Relaxed structures: amorphous SiO2/HfO2 with an oxide layer of 50% Ag and 50% C

Each slab has the added oxide between SiO2 below and HfO2 above. Learned potentials melted, quenched and relaxed it. DFT then relaxed only its middle, for up to 12 steps.

A slab (Ag4C4Hf24O106Si24), relaxed in r2SCAN:
162
Lattice="10.5 0 0 0 10.5 0 0 0 30" pbc="T T F"
O 4.816 9.271 5.486
O 5.303 1.534 5.612
O 2.946 6.941 5.709
O 7.318 10.379 5.697
O 1.127 8.597 5.8
O 5.71 4.229 5.913
Si 5.718 0.02 6.059
O 1.994 0.681 6.129
O 5.503 6.865 6.194
Si 4.252 7.87 6.202
O 0.053 6.23 6.276
O 7.854 5.862 6.412
Si 1.434 7.113 6.395
O 9.991 10.393 6.403
Si 5.011 2.874 6.494
O 3.381 3.003 6.46
O 0.699 2.908 6.569
Si 1.025 9.971 6.628
Si 8.499 0.38 6.709
O 8.59 2.023 6.687
Si 6.28 5.552 6.7
Si 2.096 2.129 6.885
Si 9.253 5.872 7.244
Si 9.8 2.844 7.416
O 5.594 0.103 7.683
O 3.852 8.416 7.668
O 9.397 4.352 7.783
O 5.571 2.79 8.039
O 1.685 7.072 8.014
O 1.512 9.627 8.158
O 8.112 10.235 8.152
O 6.005 5.307 8.301
O 2.183 1.842 8.49
O 9.069 6.907 8.507
Si 2.499 8.381 8.55
O 10.091 1.973 8.753
Si 6.66 10.375 8.864
Si 5.738 3.947 9.177
O 6.246 8.91 9.498
Si 1.016 2.106 9.596
Si 8.85 6.969 10.042
O 1.57 3.576 10.092
O 4.396 3.839 10.076
O 7.124 3.82 10.056
O 2.982 5.9 10.114
O 2.745 8.431 10.137
O 6.649 0.818 10.226
O 7.297 6.721 10.466
O 9.284 8.452 10.546
Si 2.933 4.341 10.554
O 9.795 5.886 10.775
Si 6.325 7.987 10.811
O 0.695 1.174 10.914
Si 3.3 7.204 11.026
O 4.271 1.103 11.287
O 4.881 7.446 11.311
O 8.883 2.259 11.479
Si 7.702 3.398 11.531
Si 5.79 1.238 11.608
Si 9.973 1.193 12.008
O 7.136 8.751 12.017
Si 8.764 8.735 12.057
O 6.396 2.687 12.163
O 2.777 4.374 12.181
O 8.312 4.642 12.449
Si 9.502 5.783 12.368
O 2.467 6.97 12.41
O 9.413 10.194 12.431
Ag 2.991 1.803 12.795
O 9.148 7.332 12.889
O 6.254 0.396 13.042
Si 2.006 5.522 13.039
O 0.385 5.339 13.074
O 0.01 1.836 13.417
C 5.831 0.618 14.278
O 4.662 1.028 14.517
O 2.509 5.376 14.543
C 0.731 1.624 14.564
O 1.849 2.182 14.647
O 6.62 0.364 15.242
Ag 8.663 0.527 15.266
O 0.189 0.943 15.47
O 4.779 6.601 15.938
Ag 4.041 2.337 16.143
C 5.626 7.378 16.136
O 6.489 8.132 16.317
Hf 2.25 5.571 16.425
O 2.052 7.586 16.389
O 0.547 4.822 16.919
C 2.093 8.666 17.035
O 3.545 4.256 17.179
O 3.24 9.14 17.363
O 0.989 9.212 17.36
Ag 7.371 10.447 17.865
O 5.318 1.139 18.584
O 9.373 1.122 18.626
O 2.209 5.935 18.731
O 5.859 3.706 18.818
O 8.938 3.731 18.801
Hf 0.119 4.876 18.813
O 5.655 6.209 18.823
O 9.08 6.24 18.814
O 2.143 0.628 18.937
Hf 4.137 4.792 18.973
Hf 0.164 10.188 18.996
Hf 4.083 10.164 19.006
Hf 7.39 4.938 19.339
O 5.84 9.098 19.287
O 8.925 9.103 19.294
O 0.695 3.3 19.938
Hf 5.721 2.179 20.25
Hf 9.066 2.208 20.244
O 3.714 3.273 20.183
O 0.692 8.535 20.186
O 3.592 8.522 20.207
Hf 5.477 7.531 20.316
Hf 9.3 7.535 20.313
Hf 2.142 1.997 20.369
Hf 2.137 7.171 20.371
O 0.297 0.849 20.813
O 3.994 0.794 20.816
O 7.395 1.038 20.752
O 7.402 3.59 20.781
O 0.365 6.034 20.758
O 3.914 6.037 20.801
O 7.385 6.5 20.778
O 2.141 2.061 22.449
O 5.637 2.057 22.45
O 9.142 2.056 22.455
O 2.143 7.311 22.456
O 5.639 7.307 22.459
O 9.138 7.306 22.459
O 9.142 4.78 22.65
O 5.64 10.03 22.649
O 9.138 10.031 22.646
O 2.136 4.784 22.651
O 5.637 4.783 22.65
O 2.137 10.035 22.654
Hf 0.388 0.647 22.936
Hf 3.89 0.645 22.937
Hf 7.388 0.646 22.936
Hf 0.389 5.895 22.943
Hf 3.888 5.897 22.944
Hf 7.391 5.896 22.941
Hf 2.138 3.308 24.036
Hf 5.637 3.309 24.034
Hf 9.139 3.31 24.037
Hf 2.138 8.561 24.041
Hf 5.64 8.559 24.041
Hf 9.139 8.563 24.038
O 0.396 2.014 24.409
O 3.89 2.014 24.408
O 7.382 2.018 24.406
O 0.395 7.267 24.413
O 3.889 7.264 24.418
O 7.391 7.266 24.414
O 0.387 4.455 24.469
O 3.884 4.455 24.465
O 7.39 4.457 24.461
O 0.384 9.708 24.463
O 3.89 9.704 24.462
O 7.39 9.708 24.462

A slab (Ag4C4Hf24O106Si24), relaxed in r2SCAN:
162
Lattice="10.5 0 0 0 10.5 0 0 0 29" pbc="T T F"
O 3.835 1.949 5.074
O 5.42 7.312 5.073
O 7.179 9.641 5.234
O 4.566 9.791 5.156
O 4.214 4.76 5.321
O 2.009 0.063 5.508
O 2.869 7.014 5.612
O 0.617 8.298 5.565
Si 5.799 8.831 5.639
O 9.753 10.49 5.566
Si 3.579 0.453 5.717
O 0.619 5.64 5.7
Si 4.319 6.324 5.816
O 7.817 1.751 5.923
Si 3.627 3.347 5.92
Si 8.202 0.136 6.046
O 2.006 3.444 6.098
Si 0.658 9.84 6.062
O 9.778 3.491 6.208
Si 1.352 7.005 6.16
Si 0.667 4.243 6.53
Si 8.435 2.931 6.908
O 5.976 8.555 7.232
O 3.978 0.544 7.295
O 4.425 3.103 7.316
O 7.401 4.099 7.431
O 4.625 6.351 7.419
O 8.092 10.269 7.641
O 0.725 9.852 7.671
O 1.272 7.04 7.794
O 0.771 4.534 8.129
Si 4.677 1.736 8.154
Si 5.634 7.336 8.245
O 8.822 2.155 8.275
O 6.238 1.427 8.478
Si 7.788 0.97 8.689
O 6.863 6.361 8.695
Si 6.956 4.75 8.899
Si 1.063 5.899 8.93
O 2.939 9.21 9.132
Si 1.363 9.59 9.129
O 3.776 1.849 9.478
O 5.537 4.288 9.645
O 5.24 8.148 9.581
O 2.471 5.908 9.741
O 1.157 0.481 9.897
O 8.077 4.356 10.011
O 10.373 6.167 10.018
O 0.687 8.49 10.095
O 8.132 0.523 10.187
Si 4.043 8.959 10.296
Si 3.863 1.45 11.035
O 4.393 10.38 11.038
Si 0.233 7.324 11.12
Si 5.12 4.186 11.247
Si 2.907 6.371 11.232
O 3.54 7.855 11.377
Si 1.024 0.869 11.455
O 10.193 1.783 11.511
Si 8.68 1.176 11.576
Si 7.884 4.026 11.595
O 4.774 2.646 11.659
O 3.919 5.203 11.713
O 2.436 1.571 11.805
O 7.745 2.442 11.886
O 1.468 6.621 12.024
O 6.45 4.644 12.062
O 9.698 7.99 12.154
O 9.116 4.744 12.366
O 0.763 10.101 12.443
O 8.664 10.446 12.629
Si 9.873 9.41 12.993
C 9.583 4.467 13.622
O 9.507 3.305 14.042
O 10.057 5.488 14.193
O 3.565 10.494 14.159
Ag 1.456 7.008 14.41
O 9.935 9.125 14.552
O 6.463 9.615 14.934
O 4.422 6.826 15.07
C 4.807 5.748 15.296
C 3.666 10.492 15.311
C 6.865 8.665 15.446
O 5.183 4.67 15.48
O 7.286 7.686 15.927
Ag 9.888 2.58 16.117
Ag 10.188 5.489 16.334
O 1.641 7.999 16.34
O 0.997 0.709 16.42
Hf 0.228 9.421 16.409
O 3.782 10.481 16.471
O 9.242 9.032 17.684
Ag 7.373 0.901 17.782
O 8.688 2.85 17.968
O 3.297 2.662 18.08
O 6.019 2.932 18.076
O 3.38 5.929 18.093
O 8.697 6.016 18.072
O 6.349 9.356 18.059
O 0.816 2.759 18.205
O 0.865 5.907 18.16
O 6.201 6.108 18.158
Hf 2.007 1.063 18.251
Hf 2.129 7.575 18.342
O 1.258 9.531 18.333
Hf 7.412 4.34 18.548
Hf 7.524 7.744 18.459
Hf 2.245 4.297 18.667
O 3.75 0.536 19.236
O 3.795 8.036 19.386
O 9.03 0.687 19.639
Hf 4.84 2.498 19.555
Hf 4.826 6.09 19.628
Hf 9.904 2.518 19.666
Hf 10.012 6.015 19.738
Hf 5.135 9.645 19.656
Hf 10.11 9.559 19.673
O 8.92 7.848 19.938
O 3.713 4.301 20.005
O 8.866 4.31 20.023
O 1.012 0.924 20.063
O 0.992 7.664 20.074
O 6.247 7.774 20.138
O 6.102 0.887 20.184
O 0.925 4.371 20.203
O 6.196 4.396 20.164
O 5.036 2.587 21.797
O 10.29 2.571 21.798
O 5.039 6.077 21.797
O 10.294 6.074 21.799
O 5.038 9.574 21.79
O 10.287 9.58 21.793
O 2.315 2.581 21.996
O 7.564 2.58 21.992
O 2.317 6.078 21.993
O 7.569 6.074 21.986
O 2.315 9.579 21.985
O 7.561 9.576 21.996
Hf 1.199 0.828 22.279
Hf 6.452 0.829 22.278
Hf 1.202 4.329 22.284
Hf 6.448 4.329 22.282
Hf 1.202 7.829 22.276
Hf 6.451 7.823 22.278
Hf 3.785 2.58 23.383
Hf 9.036 2.576 23.38
Hf 3.787 6.079 23.382
Hf 9.035 6.074 23.38
Hf 3.785 9.578 23.373
Hf 9.038 9.575 23.378
O 5.078 0.83 23.745
O 5.079 7.829 23.749
O 10.329 7.831 23.746
O 2.638 0.827 23.804
O 7.889 0.829 23.806
O 10.329 0.824 23.752
O 2.638 4.332 23.814
O 5.079 4.331 23.757
O 7.888 4.329 23.808
O 10.328 4.324 23.754
O 2.638 7.832 23.803
O 7.889 7.821 23.806

A slab (Ag4C4Hf24O106Si24), relaxed in r2SCAN:
162
Lattice="10.5 0 0 0 10.5 0 0 0 29" pbc="T T F"
O 3.696 0.195 5.03
O 1.957 2.213 5.067
O 0.95 10.071 5.116
O 6.264 9.827 5.23
O 7.103 7.134 5.403
O 8.821 9.131 5.413
Si 2.177 0.62 5.49
O 6.562 4.452 5.498
O 9.173 5.46 5.493
O 1.336 4.87 5.584
O 0.394 7.495 5.745
O 3.919 3.954 5.842
Si 5.102 0.3 5.886
Si 2.313 3.588 5.934
Si 7.601 5.665 5.94
Si 7.304 8.705 5.858
Si 10.387 9.056 5.901
O 5.554 1.892 6.006
Si 0.138 5.901 6.094
Si 5.445 3.518 6.3
O 2.238 0.575 7.098
O 10.259 9.547 7.443
O 4.855 10.169 7.37
O 2.057 3.175 7.481
O 6.982 8.707 7.471
O 7.612 5.646 7.562
O 0.058 5.784 7.709
O 5.776 3.847 7.89
Si 1.889 1.726 8.166
Si 5.565 8.991 8.236
O 4.657 7.613 8.275
O 0.335 1.472 8.562
Si 6.919 4.729 8.694
Si 10.296 10.442 8.772
O 2.125 7.081 8.866
Si 0.824 6.112 9.078
O 2.903 1.595 9.393
O 7.963 3.722 9.414
O 8.873 0.13 9.529
Si 3.65 7.01 9.455
O 5.795 9.628 9.697
O 1.326 4.733 9.797
O 6.312 5.722 9.806
O 0.845 9.745 9.823
O 3.776 5.452 9.981
O 10.239 6.852 10.039
O 3.844 7.884 10.821
Si 2.565 4.769 10.856
Si 3.136 1.659 10.982
Si 8.385 3.646 10.986
Si 8.747 0.602 11.087
Si 5.747 10.341 11.147
O 4.634 1.045 11.256
O 8.922 2.192 11.335
O 9.571 4.674 11.326
O 2.967 3.262 11.384
Si 6.672 5.783 11.385
Si 9.502 6.29 11.368
Si 0.976 9.951 11.435
O 7.224 0.36 11.538
O 7.963 6.761 11.485
O 2.035 0.689 11.713
O 7.082 4.252 11.814
O 9.955 10.376 11.911
O 2.142 5.874 12.003
O 1.496 8.602 12.168
O 5.524 6.458 12.266
Si 4.635 7.837 12.257
O 5.502 9.201 12.261
O 10.228 6.813 12.678
Si 1.317 7.082 12.799
O 3.918 7.857 13.677
O 6.383 1.349 14.337
C 7.29 2.083 14.342
O 8.171 2.833 14.341
O 1.62 6.976 14.348
Ag 6.81 7.516 14.999
O 9.133 0.258 15.283
O 6.433 5.277 15.296
Hf 3.187 7.308 15.445
O 4.227 5.55 15.524
C 5.296 4.854 15.623
O 10.452 5.033 15.722
O 5.162 3.639 16.095
Ag 2.882 0.445 16.241
C 8.937 10.073 16.244
Ag 5.765 10.458 16.233
O 4.961 8.362 16.304
O 2.217 8.887 16.344
O 8.137 8.997 16.321
Ag 8.274 4.293 16.512
C 0.406 5.496 16.758
O 1.435 6.239 16.965
O 9.455 10.268 17.479
O 6.658 1.522 17.8
O 3.568 1.714 17.858
O 10.201 5.187 17.912
Hf 5.237 2.962 18
O 10.372 2.212 18.061
O 3.46 6.98 18.056
O 7.032 7.062 18.077
Hf 1.906 8.409 18.209
Hf 5.188 8.123 18.262
O 10.368 7.956 18.351
Hf 8.404 8.617 18.426
O 6.729 4.242 18.475
O 6.534 9.533 18.864
O 3.784 9.456 18.95
O 1.471 10.159 19.126
O 4.157 4.169 19.179
Hf 10.291 0.665 19.308
Hf 10.397 3.513 19.462
Hf 3.201 0.808 19.552
Hf 7.057 0.835 19.612
Hf 7.104 5.743 19.632
Hf 10.412 6.393 19.647
Hf 3.254 5.738 19.685
O 1.402 4.837 19.798
O 8.72 10.031 19.861
O 5.165 1.7 20.044
O 8.949 4.844 19.957
O 5.192 6.847 20.037
O 1.453 2.014 20.136
O 8.777 2.078 20.118
O 1.72 7.344 20.107
O 8.582 7.309 20.112
O 3.392 0.77 21.762
O 6.897 0.77 21.762
O 10.396 0.769 21.763
O 3.4 6.021 21.762
O 6.901 6.02 21.759
O 10.397 6.019 21.761
O 3.401 3.297 21.962
O 6.903 3.299 21.959
O 10.4 3.298 21.96
O 3.4 8.549 21.956
O 6.898 8.548 21.954
O 10.4 8.547 21.957
Hf 1.649 2.186 22.248
Hf 5.152 2.188 22.247
Hf 8.65 2.185 22.248
Hf 1.65 7.437 22.244
Hf 5.149 7.436 22.242
Hf 8.649 7.436 22.241
Hf 3.401 4.772 23.349
Hf 6.903 4.775 23.347
Hf 10.4 4.772 23.348
Hf 3.398 10.023 23.347
Hf 6.898 10.02 23.346
Hf 10.398 10.022 23.347
O 1.647 0.817 23.721
O 5.146 0.818 23.718
O 8.648 0.819 23.723
O 1.651 6.067 23.717
O 5.152 6.068 23.716
O 8.649 6.071 23.72
O 1.649 3.626 23.776
O 5.153 3.628 23.773
O 8.651 3.629 23.773
O 1.649 8.877 23.769
O 5.149 8.876 23.77
O 8.647 8.877 23.766

A slab (Ag4C4Hf24O106Si24), relaxed in r2SCAN:
162
Lattice="10.5 0 0 0 10.5 0 0 0 29" pbc="T T F"
O 6.327 1.685 5.141
O 8.274 3.358 5.06
O 5.627 4.313 5.375
O 10.084 5.055 5.469
O 4.597 10.316 5.501
O 1.891 0.118 5.6
Si 6.782 3.162 5.632
O 0.167 2.249 5.774
Si 9.652 3.538 5.916
O 1.067 7.062 5.922
O 9.02 7.674 5.941
O 9.786 10.264 5.901
O 7.184 9.766 6.003
Si 5.993 0.391 6.069
O 3.271 8.268 6.141
O 3.303 5.57 6.216
Si 3.222 9.884 6.221
Si 0.534 0.724 6.303
Si 10.114 6.482 6.279
Si 8.67 9.215 6.432
Si 4.653 4.762 6.641
Si 2.508 6.942 6.633
O 6.888 3.154 7.26
O 4.352 3.371 7.477
O 9.363 3.619 7.499
O 5.704 0.952 7.593
O 5.41 5.811 7.607
O 3.261 10.345 7.773
O 0.81 0.624 7.933
O 9.987 6.098 7.871
Si 5.638 2.513 8.066
O 8.748 9.251 8.053
O 2.224 7.022 8.226
Si 9.175 4.836 8.538
O 6.569 7.898 8.551
Si 2.168 0.381 8.823
O 7.698 5.417 8.802
Si 6.348 6.304 8.807
Si 7.717 8.813 9.233
O 1.309 9.311 9.409
O 5.842 2.715 9.631
Si 1.916 7.791 9.607
O 1.788 1.814 9.736
Ag 9.997 0.262 9.948
O 9.921 4.484 9.906
O 3.441 0.161 10.011
O 7.149 10.159 9.959
O 5.617 6.093 10.232
O 0.911 6.737 10.364
O 8.445 7.944 10.416
O 3.261 8.027 10.476
O 1.943 4.256 10.659
Si 0.625 5.178 10.751
Si 2.287 2.682 11.029
Si 3.569 9.521 11.11
Si 5.483 2.705 11.21
O 3.891 2.64 11.389
Si 6.498 10.27 11.472
O 5.132 9.453 11.617
O 6.26 1.361 11.816
O 9.199 1.53 11.786
Si 5.781 5.736 11.804
O 6.029 4.1 11.889
Si 8.131 7.85 12.03
Ag 0.589 9.298 12.224
O 10.493 5.194 12.252
O 7.093 6.626 12.319
O 2.613 9.847 12.35
O 1.534 2.348 12.43
O 7.565 9.368 12.391
C 8.927 2.325 12.6
O 4.467 6.158 12.653
O 9.593 7.62 12.792
O 1.798 6.86 13.097
Si 0.221 6.421 13.27
O 8.637 3.089 13.409
Si 3.184 6.112 13.684
O 2.817 4.582 13.99
Hf 2.075 2.751 14.312
Ag 3.225 9.195 14.326
O 2.856 0.998 14.823
O 10.467 6.023 14.781
O 3.545 7.027 14.994
O 7.091 8.355 15.077
O 0.274 9.437 15.247
O 8.883 0.288 15.315
C 9.821 10.107 15.293
O 0.489 2.707 15.429
C 6.509 9.193 15.602
O 5.873 10.049 16.093
O 3.478 2.916 16.314
O 4.021 5.067 16.574
Hf 10.381 5.976 16.742
Hf 3.024 0.68 16.767
C 4.233 3.852 16.801
O 9.047 7.345 16.937
Hf 3.495 7.111 17.028
O 3.312 9.198 16.956
O 9.225 4.357 17.273
Hf 0.197 2.719 17.398
O 5.263 3.509 17.514
O 1.561 6.897 17.546
O 1.34 4.377 17.57
O 1.365 1.095 17.654
O 5.378 7.626 17.764
O 7.818 9.535 17.949
O 4.417 0.88 18.221
O 9.147 1.87 18.367
Hf 5.48 9.647 18.643
Hf 8.591 7.744 18.779
Ag 1.669 9.321 18.93
O 3.534 6.089 19.041
O 7.319 6.075 19.147
O 10.104 6.181 19.097
Hf 8.648 4.473 19.201
Hf 8.521 0.294 19.28
Hf 5.217 2.466 19.258
Hf 1.566 5.343 19.251
O 6.588 0.773 19.453
Hf 5.361 6.743 19.604
O 9.938 9.089 19.58
O 0.046 3.737 19.722
O 4.029 8.678 19.684
O 3.553 3.366 19.786
O 6.954 3.471 19.757
O 6.764 8.448 19.837
O 1.705 4.948 21.374
O 5.207 4.952 21.375
O 8.698 4.953 21.376
O 1.705 10.197 21.369
O 5.206 10.201 21.371
O 8.697 10.201 21.37
O 1.708 2.422 21.565
O 5.21 2.424 21.57
O 8.708 2.425 21.568
O 1.707 7.671 21.567
O 5.208 7.673 21.571
O 8.706 7.674 21.569
Hf 3.458 3.537 21.856
Hf 6.958 3.542 21.859
Hf 10.458 3.537 21.857
Hf 3.459 8.786 21.854
Hf 6.957 8.791 21.856
Hf 10.458 8.785 21.852
Hf 1.708 0.95 22.952
Hf 5.209 0.951 22.956
Hf 8.707 0.952 22.955
Hf 1.708 6.2 22.957
Hf 5.209 6.201 22.96
Hf 8.706 6.203 22.96
O 3.458 4.906 23.33
O 6.955 4.908 23.338
O 10.456 4.907 23.328
O 3.457 10.155 23.325
O 6.956 10.157 23.332
O 10.455 10.156 23.322
O 3.457 2.096 23.382
O 6.959 2.099 23.383
O 10.459 2.097 23.381
O 3.457 7.348 23.384
O 10.458 7.348 23.382
O 6.959 7.35 23.385

A slab (Ag4C4Hf24O106Si24), relaxed in r2SCAN:
162
Lattice="10.5 0 0 0 10.5 0 0 0 30" pbc="T T F"
O 10.432 10.447 5.336
O 2.629 0.649 5.436
O 0.204 5.222 5.434
O 7.85 9.579 5.459
O 0.784 2.546 5.614
O 2.8 4.302 5.553
O 8.093 5.905 5.625
O 5.471 4.987 5.665
O 6.049 7.687 5.818
O 9.876 7.841 5.787
O 5.212 10.276 5.833
Si 1.084 0.961 5.917
Si 1.238 4.073 6.015
Si 9.383 9.387 6.029
O 4.524 2.376 6.149
Si 6.55 6.152 6.132
Si 9.622 6.257 6.134
Si 4.257 4.004 6.248
Si 6.425 9.243 6.217
Si 4.026 0.804 6.305
O 1.032 0.646 7.505
O 1.184 4.244 7.627
O 9.28 9.691 7.634
O 6.723 6.075 7.726
O 3.598 0.367 7.838
O 4.113 4.438 7.806
O 9.85 6.064 7.753
O 6.734 9.429 7.819
Si 2.177 0.593 8.627
Si 0.467 5.274 8.647
Si 8.024 10.09 8.582
O 7.815 1.216 8.673
O 5.628 2.714 8.952
O 2.196 2.071 9.247
Si 4.723 4.028 9.234
Si 6.374 6.416 9.227
O 1.531 6.288 9.355
O 5.305 7.616 9.456
Si 6.921 2.099 9.703
O 1.795 10.076 9.837
O 10.366 4.381 9.867
O 5.671 5.129 9.887
O 7.707 6.666 10.093
O 8.256 9.546 10.086
O 7.752 3.292 10.436
O 3.562 3.896 10.351
Si 2.721 2.57 10.674
O 6.373 1.109 10.844
Si 1.872 6.638 10.917
Si 4.755 7.779 10.983
O 3.453 6.828 11.183
O 4.416 9.334 11.189
O 3.69 1.483 11.311
O 1.173 8.021 11.324
Si 1.306 9.614 11.34
Si 0.368 4.137 11.393
O 1.422 2.908 11.581
Si 8.739 9.486 11.645
Si 7.49 6.79 11.709
O 10.277 10.091 11.69
O 1.165 5.485 11.839
Si 7.968 3.723 12
O 5.966 7.321 11.977
Si 3.944 0.092 12.092
O 8.559 7.94 12.144
O 9.592 3.662 12.273
O 7.628 5.285 12.322
Si 6.641 1.054 12.446
O 2.379 10.169 12.454
O 7.867 10.483 12.595
O 7.207 2.551 12.86
O 5.228 0.47 13.047
Ag 10.438 1.521 13.454
O 1.634 7.046 14.5
C 0.94 6.136 14.657
O 5.379 4.517 14.8
O 0.251 5.201 14.791
O 0.063 9.993 14.806
O 8.739 8.715 14.959
Ag 4.757 6.466 15.334
C 9.372 9.736 15.273
O 5.289 2.37 15.356
O 4.067 8.467 15.356
O 0.334 2.407 15.478
C 5.061 3.58 15.597
O 2.587 10.029 15.832
O 8.911 0.169 16.083
C 3.187 8.938 16.123
Ag 7.246 7.599 16.169
Hf 0.955 0.709 16.488
O 4.437 3.931 16.727
Hf 10.224 3.761 16.845
O 8.806 5.135 16.798
Ag 5.027 0.848 16.974
O 2.874 8.33 17.255
O 1.451 4.528 17.409
O 2.383 1.696 17.495
O 0.296 9.732 17.707
O 7.198 1.75 17.899
O 10.114 1.905 17.879
Hf 8.557 0.293 18.142
O 6.461 6.64 18.142
O 8.05 8.906 18.12
Hf 3.167 3.371 18.169
O 4.999 9.728 18.495
Hf 8.388 5.817 18.621
O 3.298 5.353 18.896
O 10.197 6.934 18.912
O 9.945 4.302 19.021
Hf 3.401 8.791 19.157
O 7.041 4.42 19.279
Hf 1.21 5.513 19.292
Hf 6.49 8.599 19.389
O 4.748 3.266 19.492
Hf 5.25 5.501 19.495
Hf 0.273 8.925 19.484
Hf 6.66 2.436 19.652
O 4.735 7.447 19.81
O 7.149 0.143 19.928
O 9.793 0.195 19.863
Hf 10.324 2.326 19.857
O 1.771 3.439 19.945
O 1.945 7.407 19.867
O 2.05 10.123 19.924
O 7.833 7.185 20.22
O 8.514 2.593 20.438
O 0.867 5.424 21.488
O 5.93 5.556 21.509
O 6.06 8.874 21.461
O 0.8 1.74 21.639
O 0.749 8.755 21.646
O 3.323 8.831 21.693
O 3.34 1.713 21.838
O 6.135 1.866 21.75
O 3.401 5.369 21.752
Hf 7.327 0.026 21.986
Hf 2.5 3.577 21.98
O 8.595 5.07 22.042
Hf 2.294 7.032 21.998
Hf 2.212 0.028 22.062
Hf 7.536 6.896 22.169
O 8.571 8.922 22.213
O 8.646 1.438 22.638
Hf 7.447 3.375 23.128
Hf 4.81 8.804 23.107
Hf 10.174 5.255 23.226
Hf 4.93 5.505 23.261
Hf 10.232 8.597 23.264
Hf 4.862 1.618 23.36
Hf 10.407 1.918 23.359
O 4.086 3.582 23.43
O 1.171 3.581 23.505
O 6.159 7.334 23.543
O 0.98 7.008 23.568
O 3.667 7.122 23.596
O 6.105 10.341 23.556
O 9.04 6.948 23.687
O 0.579 10.492 23.712
O 3.556 10.465 23.669
O 6.618 4.861 24.047
O 9.258 3.527 24.068
O 6.388 2.308 24.367

A slab (Ag4C4Hf24O106Si24), relaxed in r2SCAN:
162
Lattice="10.5 0 0 0 10.5 0 0 0 30" pbc="T T F"
O 8.019 7.15 5.498
O 6.321 9.27 5.604
O 5.318 6.712 5.75
O 4.869 4.063 5.891
O 8.17 0.663 5.954
O 5.598 1.404 6.126
O 0.346 6.641 6.146
Si 6.573 7.713 6.077
O 3.066 2.214 6.304
Si 6.651 0.181 6.391
O 2.818 5.676 6.397
O 0.367 1.914 6.542
Si 4.449 5.534 6.491
Si 9.285 6.987 6.537
Si 4.62 2.615 6.623
O 8.524 3.012 6.723
Si 9.27 1.555 6.819
O 1.88 10.378 6.869
Si 1.857 1.486 7.101
Si 1.638 6.504 7.147
O 9.398 8.479 7.189
O 8.886 5.684 7.419
O 2.342 7.92 7.467
O 6.735 7.722 7.696
Si 8.494 4.187 7.836
O 6.513 10.289 7.989
O 9.37 0.597 8.142
O 4.791 5.529 8.086
Si 1.972 9.331 8.102
O 4.869 2.918 8.225
Si 9.541 9.507 8.445
O 7.057 4.287 8.536
O 1.124 5.967 8.614
O 2.27 1.735 8.689
Si 6.81 8.898 8.806
O 9.59 3.572 8.864
Si 5.484 4.293 8.881
O 0.569 9.319 8.939
O 3.149 9.835 9.094
O 8.332 8.997 9.413
Si 2.916 0.738 9.85
O 5.761 9.092 9.991
Si 1.135 5.975 10.246
O 5.097 4.454 10.444
Si 9.83 3.623 10.474
O 4.372 0.926 10.563
O 2.619 5.412 10.6
O 10.347 5.129 10.764
O 1.798 0.533 10.99
O 6.923 0.823 10.999
O 0.926 7.385 11.035
Si 5.598 10.413 10.95
O 0.562 2.752 11.067
O 8.489 3.032 11.203
Si 4.101 5.462 11.249
O 4.776 6.952 11.262
O 9.564 0.66 11.377
Si 0.55 1.257 11.678
Si 8.195 1.496 11.756
O 2.971 8.679 11.967
Si 4.465 8.185 12.305
O 5.364 9.545 12.336
Si 1.589 7.954 12.401
O 3.909 5.042 12.814
O 0.712 9.056 13.196
O 0.793 1.175 13.29
O 7.892 1.485 13.322
O 1.97 6.725 13.41
O 8.438 6.651 13.389
C 5.877 3.424 13.631
O 6.64 4.299 13.609
O 5.112 2.524 13.663
O 4.469 7.442 13.764
Si 3.416 6.148 13.933
Si 1.155 10.322 14.143
C 7.954 6.693 14.437
Ag 6.637 0.26 14.549
O 2.688 10.265 14.601
Ag 9.169 1.919 14.965
O 3.497 5.661 15.431
O 7.448 6.736 15.494
O 0.245 10.327 15.5
O 5.34 9.808 15.882
Ag 3.151 3.708 16.008
Ag 5.082 7.578 16.11
O 6.672 3.229 16.189
Hf 3.59 10.337 16.383
O 9.948 4.861 16.482
O 2.905 1.771 16.765
O 9.934 7.731 16.844
O 9.907 2.613 16.927
C 9.971 3.888 17.224
O 2.426 8.794 17.196
Hf 0.328 9.397 17.232
C 6.349 3.228 17.319
O 4.784 6.721 18.236
O 9.136 10.41 18.269
O 4.376 0.454 18.391
O 8.033 5.548 18.384
O 1.412 5.855 18.373
Hf 9.941 6.548 18.363
O 1.251 0.395 18.509
O 6.048 3.223 18.45
O 10.079 4.072 18.536
Hf 2.913 7.182 18.739
Hf 2.87 1.883 18.771
Hf 9.993 1.737 18.966
Hf 6.619 6.845 19.041
O 3.215 3.745 19.139
O 0.703 8.241 19.173
O 8.549 7.825 19.394
O 6.285 8.76 19.534
O 1.111 2.547 19.804
O 8.461 2.553 19.844
Hf 1.615 4.582 19.996
O 3.271 8.72 19.984
Hf 8.21 9.719 20.001
Hf 8.365 4.472 20.148
Hf 4.884 10.079 20.088
Hf 1.485 9.75 20.201
O 10.065 5.549 20.51
O 2.864 6.074 20.521
O 10.065 0.263 20.593
O 6.655 0.481 20.586
O 3.058 0.684 20.593
O 6.714 5.699 20.6
O 1.342 9.788 22.245
O 4.852 9.789 22.246
O 8.347 9.791 22.245
O 1.347 4.537 22.25
O 4.842 4.539 22.253
O 8.352 4.541 22.252
O 1.351 1.816 22.433
O 4.845 1.817 22.438
O 8.348 1.816 22.439
O 1.348 7.063 22.443
O 4.847 7.065 22.441
O 8.345 7.065 22.441
Hf 3.097 0.699 22.724
Hf 6.597 0.7 22.727
Hf 10.099 0.697 22.725
Hf 3.097 5.946 22.735
Hf 6.596 5.949 22.732
Hf 10.096 5.947 22.735
Hf 1.349 3.281 23.831
Hf 4.846 3.282 23.834
Hf 8.35 3.282 23.832
Hf 1.347 8.532 23.83
Hf 4.848 8.534 23.829
Hf 8.347 8.536 23.83
O 3.093 4.572 24.209
O 6.597 4.575 24.203
O 10.101 4.575 24.209
O 3.095 9.823 24.192
O 6.599 9.828 24.201
O 10.096 9.826 24.2
O 3.097 2.129 24.258
O 6.597 2.135 24.255
O 10.101 2.132 24.252
O 3.099 7.383 24.261
O 6.595 7.386 24.258
O 10.095 7.385 24.258
